Relaxed surfaces of Ti4N3O (R-3m)

Miller indices refer to the conventional cell with roughly a = 3.0 Å, c = 29.4 Å. A slab's termination, or an adsorbate's site, needn't be the most stable one. Unless it was free, the lattice is the bulk crystal's, which may come from another functional.

A (01-18) slab (15 N, 5 O and 20 Ti atoms), relaxed in r2SCAN:
40
Lattice="2.9965 0 0 0 12.0412 0 0 0 23.352" pbc="T T F"
N 1.498 1.506 7.273
O 1.498 4.515 7.385
N 1.498 7.537 7.359
N 1.498 10.533 7.382
Ti 0 0.003 7.535
Ti 0 2.872 7.572
Ti 0 6.141 7.572
Ti 0 9.048 7.559
Ti 1.498 1.501 9.436
N 0 0.023 9.526
N 0 9.052 9.544
O 0 3.039 9.644
Ti 1.498 4.64 9.552
N 0 6.052 9.583
Ti 1.498 7.512 9.557
Ti 1.498 10.566 9.556
Ti 0 11.976 11.542
O 1.498 1.546 11.676
N 1.498 4.545 11.667
Ti 0 6.042 11.684
N 1.498 7.567 11.676
Ti 0 9.093 11.668
N 1.498 10.589 11.685
Ti 0 3.158 11.81
O 0 0.054 13.708
N 0 3.07 13.826
Ti 1.498 4.568 13.796
N 0 6.082 13.808
Ti 1.498 7.622 13.795
N 0 9.082 13.769
Ti 1.498 10.495 13.8
Ti 1.498 1.592 13.916
Ti 0 0.221 15.78
Ti 0 3.09 15.817
Ti 0 6.086 15.793
Ti 0 8.993 15.78
N 1.498 4.601 15.97
N 1.498 7.597 15.993
O 1.498 10.619 15.967
N 1.498 1.587 16.079

A (01-18) slab with H added as an adsorbate (1 H, 45 N, 15 O and 60 Ti atoms), relaxed in r2SCAN with the first 72 atoms held:
121
Lattice="8.9895 0 0 0 12.0412 0 0 0 23.352" pbc="T T F"
N 1.498 1.506 6.023
N 4.495 1.506 6.023
N 7.491 1.506 6.023
O 1.498 4.515 6.135
O 4.495 4.515 6.135
O 7.491 4.515 6.135
N 1.498 7.537 6.109
N 4.495 7.537 6.109
N 7.491 7.537 6.109
N 1.498 10.533 6.132
N 4.495 10.533 6.132
N 7.491 10.533 6.132
Ti 0 0.003 6.285
Ti 2.996 0.003 6.285
Ti 5.993 0.003 6.285
Ti 0 2.872 6.322
Ti 2.996 2.872 6.322
Ti 5.993 2.872 6.322
Ti 0 6.141 6.322
Ti 2.996 6.141 6.322
Ti 5.993 6.141 6.322
Ti 0 9.048 6.309
Ti 2.996 9.048 6.309
Ti 5.993 9.048 6.309
Ti 1.498 1.501 8.186
Ti 4.495 1.501 8.186
Ti 7.491 1.501 8.186
N 0 0.023 8.276
N 2.996 0.023 8.276
N 5.993 0.023 8.276
Ti 1.498 4.64 8.302
Ti 4.495 4.64 8.302
Ti 7.491 4.64 8.302
N 0 6.052 8.333
N 2.996 6.052 8.333
N 5.993 6.052 8.333
Ti 1.498 7.512 8.307
Ti 4.495 7.512 8.307
Ti 7.491 7.512 8.307
N 0 9.052 8.294
N 2.996 9.052 8.294
N 5.993 9.052 8.294
Ti 1.498 10.566 8.306
Ti 4.495 10.566 8.306
Ti 7.491 10.566 8.306
O 0 3.039 8.394
O 2.996 3.039 8.394
O 5.993 3.039 8.394
Ti 0 11.976 10.292
Ti 2.996 11.976 10.292
Ti 5.993 11.976 10.292
O 1.498 1.546 10.426
O 4.495 1.546 10.426
O 7.491 1.546 10.426
N 1.498 4.545 10.417
N 4.495 4.545 10.417
N 7.491 4.545 10.417
Ti 0 6.042 10.434
Ti 2.996 6.042 10.434
Ti 5.993 6.042 10.434
N 1.498 7.567 10.426
N 4.495 7.567 10.426
N 7.491 7.567 10.426
Ti 0 9.093 10.418
Ti 2.996 9.093 10.418
Ti 5.993 9.093 10.418
N 1.498 10.589 10.435
N 4.495 10.589 10.435
N 7.491 10.589 10.435
Ti 0 3.158 10.56
Ti 2.996 3.158 10.56
Ti 5.993 3.158 10.56
O 0 0.063 12.517
O 2.948 0.058 12.477
O 6.041 0.058 12.477
Ti 1.479 4.549 12.549
Ti 7.51 4.549 12.549
Ti 4.495 4.555 12.544
Ti 1.495 7.629 12.546
Ti 7.494 7.629 12.546
N 0 9.076 12.516
N 2.999 9.089 12.52
N 5.991 9.089 12.52
Ti 1.489 10.476 12.522
Ti 7.5 10.476 12.522
Ti 1.464 1.653 12.617
Ti 7.525 1.653 12.617
N 0 3.101 12.58
N 3.016 3.057 12.575
N 5.973 3.057 12.575
N 0 6.089 12.562
N 2.994 6.074 12.564
N 5.995 6.074 12.564
Ti 4.495 7.629 12.554
Ti 4.495 10.507 12.553
Ti 4.495 1.535 12.718
Ti 3.081 0.215 14.548
Ti 5.908 0.215 14.548
Ti 0 6.105 14.545
Ti 2.992 6.086 14.545
Ti 5.997 6.086 14.545
Ti 0 8.998 14.53
Ti 2.997 8.987 14.534
Ti 5.993 8.987 14.534
Ti 0 3.135 14.562
Ti 3.025 3.079 14.565
Ti 5.964 3.079 14.565
O 1.496 10.624 14.621
O 7.493 10.624 14.621
N 1.493 1.549 14.747
N 7.497 1.549 14.747
N 1.503 4.599 14.718
N 4.495 4.612 14.71
N 7.486 4.599 14.718
N 1.504 7.596 14.74
N 4.495 7.589 14.744
N 7.486 7.596 14.74
Ti 0 0.24 14.826
O 4.495 10.613 14.75
N 4.495 1.634 14.898
H 0 0.008 16.55

A (01-18) slab with H added as an adsorbate (1 H, 45 N, 15 O and 60 Ti atoms), relaxed in r2SCAN with the first 72 atoms held:
121
Lattice="8.9895 0 0 0 12.0412 0 0 0 23.352" pbc="T T F"
N 1.498 1.506 6.023
N 4.495 1.506 6.023
N 7.491 1.506 6.023
O 1.498 4.515 6.135
O 4.495 4.515 6.135
O 7.491 4.515 6.135
N 1.498 7.537 6.109
N 4.495 7.537 6.109
N 7.491 7.537 6.109
N 1.498 10.533 6.132
N 4.495 10.533 6.132
N 7.491 10.533 6.132
Ti 0 0.003 6.285
Ti 2.996 0.003 6.285
Ti 5.993 0.003 6.285
Ti 0 2.872 6.322
Ti 2.996 2.872 6.322
Ti 5.993 2.872 6.322
Ti 0 6.141 6.322
Ti 2.996 6.141 6.322
Ti 5.993 6.141 6.322
Ti 0 9.048 6.309
Ti 2.996 9.048 6.309
Ti 5.993 9.048 6.309
Ti 1.498 1.501 8.186
Ti 4.495 1.501 8.186
Ti 7.491 1.501 8.186
N 0 0.023 8.276
N 2.996 0.023 8.276
N 5.993 0.023 8.276
Ti 1.498 4.64 8.302
Ti 4.495 4.64 8.302
Ti 7.491 4.64 8.302
N 0 6.052 8.333
N 2.996 6.052 8.333
N 5.993 6.052 8.333
Ti 1.498 7.512 8.307
Ti 4.495 7.512 8.307
Ti 7.491 7.512 8.307
N 0 9.052 8.294
N 2.996 9.052 8.294
N 5.993 9.052 8.294
Ti 1.498 10.566 8.306
Ti 4.495 10.566 8.306
Ti 7.491 10.566 8.306
O 0 3.039 8.394
O 2.996 3.039 8.394
O 5.993 3.039 8.394
Ti 0 11.976 10.292
Ti 2.996 11.976 10.292
Ti 5.993 11.976 10.292
O 1.498 1.546 10.426
O 4.495 1.546 10.426
O 7.491 1.546 10.426
N 1.498 4.545 10.417
N 4.495 4.545 10.417
N 7.491 4.545 10.417
Ti 0 6.042 10.434
Ti 2.996 6.042 10.434
Ti 5.993 6.042 10.434
N 1.498 7.567 10.426
N 4.495 7.567 10.426
N 7.491 7.567 10.426
Ti 0 9.093 10.418
Ti 2.996 9.093 10.418
Ti 5.993 9.093 10.418
N 1.498 10.589 10.435
N 4.495 10.589 10.435
N 7.491 10.589 10.435
Ti 0 3.158 10.56
Ti 2.996 3.158 10.56
Ti 5.993 3.158 10.56
O 5.993 0.04 12.5
O 3.034 0.052 12.536
O 8.952 0.052 12.536
Ti 4.517 4.55 12.544
Ti 7.469 4.55 12.544
Ti 1.498 4.582 12.538
Ti 1.498 7.629 12.544
Ti 4.492 7.63 12.543
Ti 7.494 7.63 12.543
N 0.003 9.082 12.511
N 2.994 9.082 12.511
N 5.993 9.086 12.52
Ti 1.498 10.473 12.496
Ti 4.487 10.482 12.541
Ti 7.499 10.482 12.541
N 0.016 3.057 12.579
N 2.981 3.057 12.579
N 5.993 3.1 12.575
N 3.004 6.078 12.558
N 5.993 6.09 12.561
N 8.982 6.078 12.558
Ti 1.498 1.546 12.737
Ti 4.543 1.638 12.657
Ti 7.443 1.638 12.657
Ti 3.007 6.097 14.54
Ti 5.993 6.13 14.544
Ti 8.979 6.097 14.54
Ti 3.02 8.987 14.523
Ti 5.993 8.985 14.533
Ti 8.966 8.987 14.523
O 1.498 10.551 14.541
Ti 5.993 0.28 14.558
Ti 0.011 3.103 14.569
Ti 2.985 3.103 14.569
Ti 5.993 3.2 14.565
N 1.498 4.642 14.696
N 4.495 4.616 14.726
N 7.49 4.616 14.726
N 1.498 7.602 14.726
N 4.493 7.597 14.75
N 7.493 7.597 14.75
O 4.513 10.595 14.654
O 7.473 10.595 14.654
Ti 0.235 0.249 14.778
Ti 2.762 0.249 14.778
N 4.478 1.558 14.778
N 7.508 1.558 14.778
N 1.498 1.784 14.863
H 1.498 11.999 16.303
